Relaxed surfaces of ScMnNi4 (F-43m)

Miller indices refer to the conventional cell with roughly a = 6.8 Å. A slab's termination, or an adsorbate's site, needn't be the most stable one. Unless it was free, the lattice is the bulk crystal's, which may come from another functional.

A (111) slab (3 Mn, 12 Ni and 3 Sc atoms, net moment 16.6 μB), relaxed in r2SCAN with the first 6 atoms held:
18
Lattice="4.7568 0 0 -2.3784 4.1195 0 0 0 25.0929" pbc="T T F"
Ni 2.378 0.006 11.334
Ni 1.195 2.057 11.334
Ni 3.562 2.057 11.334
Mn 0 0 12.788
Ni 2.378 1.373 13.267
Sc 0 2.746 13.759
Ni 0 1.363 7.527
Ni -1.198 3.438 7.527
Ni 1.198 3.438 7.527
Mn 2.378 1.373 8.646
Ni 0 2.746 9.403
Sc 0 0 9.863
Ni 1.185 0.684 15.245
Ni 3.572 0.684 15.245
Ni 2.378 2.751 15.245
Mn 0 2.746 16.582
Ni 0 0 17.17
Sc 2.378 1.373 17.575

A (111) slab (3 Mn, 12 Ni and 3 Sc atoms, net moment 16.6 μB), relaxed in r2SCAN with the first 6 atoms held:
18
Lattice="4.7568 0 0 -2.3784 4.1195 0 0 0 25.0975" pbc="T T F"
Mn 0 0 11.334
Ni 2.378 1.373 11.813
Sc 0 2.746 12.305
Ni 1.184 0.683 13.764
Ni 3.573 0.683 13.764
Ni 2.378 2.753 13.764
Mn 2.378 1.373 7.621
Ni 0 2.746 7.885
Sc 0 0 8.491
Ni 2.378 0 9.866
Ni -1.189 2.06 9.866
Ni 1.189 2.06 9.866
Mn 0 2.746 15.244
Ni 0 0 15.673
Sc 2.378 1.373 16.262
Ni 0 1.385 17.55
Ni -1.179 3.427 17.55
Ni 1.179 3.427 17.55

A (311) slab (6 Mn, 24 Ni and 6 Sc atoms, net moment 34.2 μB), relaxed in r2SCAN with the first 12 atoms held:
36
Lattice="4.7568 0 0 -2.3784 7.8882 0 0 0 26.3104" pbc="T T F"
Ni 2.378 0.724 11.507
Sc 0 4.303 12.268
Ni 2.378 2.865 12.516
Ni -1.195 6.811 12.526
Ni 1.195 6.811 12.526
Mn 0 1.434 12.775
Ni 2.378 5.027 13.535
Sc 2.378 0.717 14.297
Ni 2.378 7.168 14.544
Ni 1.184 3.225 14.554
Ni 3.573 3.225 14.554
Mn 0 5.737 14.804
Ni 0 0.017 7.632
Sc 2.378 3.616 8.253
Ni 0 2.077 8.493
Ni -1.205 6.119 8.536
Ni 1.205 6.119 8.536
Mn 2.378 0.628 8.682
Ni 0 4.298 9.42
Sc 0 0.009 10.268
Ni 1.206 2.525 10.471
Ni 3.551 2.525 10.471
Ni 0 6.428 10.505
Mn 2.378 5.026 10.738
Ni 0 1.44 15.575
Sc 2.378 5.001 16.284
Ni 0 3.612 16.561
Ni -1.184 7.517 16.607
Ni 1.184 7.517 16.607
Mn 2.378 2.156 16.817
Ni 0 5.762 17.723
Sc 0 1.468 18.293
Ni 1.24 3.903 18.513
Ni 3.517 3.903 18.513
Ni 2.378 0.14 18.571
Mn 2.378 6.39 18.734

A (100) slab (8 Mn, 32 Ni and 8 Sc atoms, net moment 46.2 μB), relaxed in r2SCAN:
48
Lattice="6.7271 0 0 0 6.7271 0 0 0 28.3542" pbc="T T F"
Mn 5.045 1.682 7.665
Ni 2.616 0.985 8.342
Ni 0.747 2.379 8.342
Ni 5.742 4.111 8.342
Ni 4.348 5.98 8.342
Sc 3.254 3.473 9.12
Sc 0.11 6.618 9.12
Ni 0.806 4.169 9.949
Ni 2.558 5.921 9.949
Ni 4.213 0.849 10.012
Ni 5.878 2.514 10.012
Mn 1.682 1.682 10.786
Mn 5.045 5.045 10.786
Ni 2.519 4.208 11.63
Ni 0.844 5.883 11.63
Ni 5.902 0.825 11.664
Ni 4.189 2.539 11.664
Sc 3.368 0.004 12.511
Sc 6.723 3.359 12.511
Ni 0.854 0.824 13.326
Ni 2.51 2.539 13.326
Ni 4.188 4.217 13.326
Ni 5.903 5.873 13.326
Mn 5.045 1.682 14.176
Mn 1.682 5.045 14.178
Ni 2.539 0.854 15.028
Ni 0.824 2.51 15.028
Ni 5.873 4.188 15.028
Ni 4.217 5.903 15.028
Sc 3.359 3.368 15.843
Sc 0.004 6.723 15.843
Ni 4.208 0.844 16.724
Ni 5.883 2.519 16.724
Ni 0.825 4.189 16.69
Ni 2.539 5.902 16.69
Mn 1.682 1.682 17.568
Mn 5.045 5.045 17.568
Ni 2.514 4.213 18.342
Ni 0.849 5.878 18.342
Ni 5.921 0.806 18.405
Ni 4.169 2.558 18.405
Sc 3.473 0.11 19.234
Sc 6.618 3.254 19.234
Ni 0.985 0.747 20.012
Ni 2.379 2.616 20.012
Ni 4.111 4.348 20.012
Ni 5.98 5.742 20.012
Mn 1.682 5.045 20.689

A (110) slab (5 Mn, 20 Ni and 5 Sc atoms, net moment 28.1 μB), relaxed in r2SCAN with the first 12 atoms held:
30
Lattice="4.7568 0 0 0 6.7271 0 0 0 25.6084" pbc="T T F"
Sc 0 0 11.023
Mn 2.378 1.682 11.023
Ni 1.184 4.2 11.023
Ni 3.573 4.2 11.023
Ni 0 2.527 12.207
Ni 2.378 5.89 12.218
Ni 1.195 0.837 13.402
Ni 3.562 0.837 13.402
Sc 2.378 3.364 13.402
Mn 0 5.045 13.402
Ni 0 2.527 14.596
Ni 2.378 5.89 14.585
Ni 0 2.777 7.584
Ni 2.378 5.715 7.566
Ni 1.179 0.833 8.62
Ni 3.578 0.833 8.62
Mn 0 5.14 8.573
Sc 2.378 3.348 8.659
Ni 0 2.509 9.85
Ni 2.378 5.911 9.835
Sc 0 0.043 15.697
Mn 2.378 1.678 15.758
Ni 1.187 4.192 15.772
Ni 3.57 4.192 15.772
Ni 2.378 5.825 17.049
Ni 0 2.582 17.061
Mn 0 5.129 17.911
Ni 1.182 0.814 17.992
Ni 3.575 0.814 17.992
Sc 2.378 3.327 18.049

A (211) slab (8 Mn, 32 Ni and 8 Sc atoms, net moment 45.7 μB), relaxed in r2SCAN with the first 18 atoms held:
48
Lattice="4.7568 0 0 0 11.6517 0 0 0 25.1955" pbc="T T F"
Sc 0 0 10.88
Ni 0 4.376 10.88
Mn 0 8.739 10.88
Ni 2.378 10.193 10.873
Ni 1.195 2.425 11.569
Ni 3.562 2.425 11.569
Ni 0 6.309 12.246
Ni 2.378 0.492 12.253
Mn 2.378 4.855 12.253
Sc 2.378 7.768 12.253
Ni 1.184 10.193 12.943
Ni 3.573 10.193 12.943
Mn 0 0.971 13.626
Ni 2.378 2.425 13.62
Sc 0 3.884 13.626
Ni 0 8.26 13.626
Ni 1.195 6.309 14.316
Ni 3.562 6.309 14.316
Ni 1.208 2.578 7.562
Ni 3.549 2.578 7.562
Ni 2.378 6.074 8.136
Ni 0 0.53 8.198
Mn 0 4.786 8.217
Sc 0 7.79 8.202
Ni 1.17 10.217 8.873
Ni 3.587 10.217 8.873
Mn 2.378 0.916 9.239
Ni 2.378 8.233 9.418
Ni 0 2.412 9.536
Sc 2.378 3.846 9.572
Ni 1.178 6.323 10.167
Ni 3.578 6.323 10.167
Ni 2.378 4.369 14.99
Mn 2.378 8.737 15.004
Ni 0 10.212 14.994
Sc 2.378 11.646 14.954
Ni 1.188 2.422 15.699
Ni 3.569 2.422 15.699
Mn 0 4.817 16.253
Ni 2.378 6.266 16.405
Sc 0 7.754 16.383
Ni 0 0.518 16.476
Ni 1.218 10.214 16.987
Ni 3.539 10.214 16.987
Ni 2.378 8.245 17.514
Mn 2.378 0.954 17.605
Sc 2.378 3.994 17.641
Ni 0 2.617 17.694

A (331) slab (7 Mn, 28 Ni and 7 Sc atoms, net moment 40.2 μB), relaxed in r2SCAN with the first 16 atoms held:
42
Lattice="4.7568 0 0 2.3784 10.3672 0 0 0 25.5148" pbc="T T F"
Ni 2.378 0.003 11.109
Ni 3.573 5.18 11.116
Ni 5.94 5.18 11.116
Mn 2.378 2.728 11.694
Ni 2.378 7.098 11.892
Sc 4.757 1.091 12.08
Ni 4.757 3.822 12.652
Ni 3.562 8.999 12.66
Ni 5.952 8.999 12.66
Mn 4.757 6.548 13.237
Ni 2.378 0.551 13.435
Sc 2.378 4.911 13.623
Ni 1.195 2.452 14.203
Ni 3.562 2.452 14.203
Ni 2.378 7.642 14.196
Mn 0 0 14.781
Sc 4.757 0.065 7.659
Ni 4.757 2.947 8.106
Ni 3.571 7.941 8.176
Ni 5.943 7.941 8.176
Mn 4.757 5.514 8.706
Ni 4.757 9.814 8.813
Sc 2.378 3.748 8.981
Ni 2.378 6.487 9.511
Ni 1.182 1.358 9.569
Ni 3.575 1.358 9.569
Mn 2.378 9.242 10.185
Ni 4.757 3.27 10.372
Sc 4.757 7.64 10.584
Ni 4.757 4.384 14.978
Sc 4.757 8.763 15.099
Ni 2.378 1.104 15.718
Ni 3.573 6.278 15.803
Ni 5.94 6.278 15.803
Mn 2.378 3.941 16.39
Ni 2.378 8.232 16.506
Sc 4.757 2.18 16.691
Ni 3.58 10.098 17.217
Ni 5.933 10.098 17.217
Ni 4.757 4.771 17.254
Mn 4.757 7.685 17.648
Ni 2.378 1.835 17.881

A (210) slab (7 Mn, 28 Ni and 7 Sc atoms, net moment 40.2 μB), relaxed in r2SCAN with the first 16 atoms held:
42
Lattice="6.7271 0 0 -3.3636 7.5211 0 0 0 25.4367" pbc="T T F"
Mn 1.682 0.752 10.836
Ni 0.837 3.383 11.207
Ni 2.527 7.14 11.214
Sc 0 6.017 11.588
Ni 4.2 1.13 11.97
Ni 2.527 4.894 11.963
Mn -1.682 3.761 12.341
Ni 2.527 2.627 12.718
Ni -2.527 6.391 12.711
Sc 0 1.504 13.093
Ni 2.527 0.381 13.467
Ni 0.837 4.138 13.474
Mn 1.682 6.769 13.845
Ni 4.2 1.879 14.215
Ni -0.837 5.636 14.223
Sc 3.364 4.513 14.597
Ni 2.581 3.379 7.649
Mn 5.045 2.436 8.021
Ni 4.116 4.898 8.319
Ni 2.578 1.178 8.362
Sc -3.329 7.512 8.62
Ni 0.819 2.582 8.944
Ni -0.859 6.442 9.017
Mn 1.589 5.204 9.288
Ni 4.282 0.336 9.621
Ni -0.82 4.165 9.683
Sc 3.333 3.032 10.153
Ni -0.84 1.892 10.455
Ni -2.517 5.661 10.49
Ni -0.839 3.386 14.979
Ni -2.532 7.152 14.976
Mn 1.684 2.249 15.335
Ni 0.845 4.911 15.694
Ni 5.908 1.113 15.762
Sc 3.463 0.041 16.138
Ni 4.144 2.734 16.455
Ni 2.595 6.35 16.534
Mn -1.726 5.334 16.824
Ni 1.04 0.441 17.12
Ni 2.451 4.064 17.155
Sc -0.097 2.979 17.466
Ni 0.588 5.49 17.874
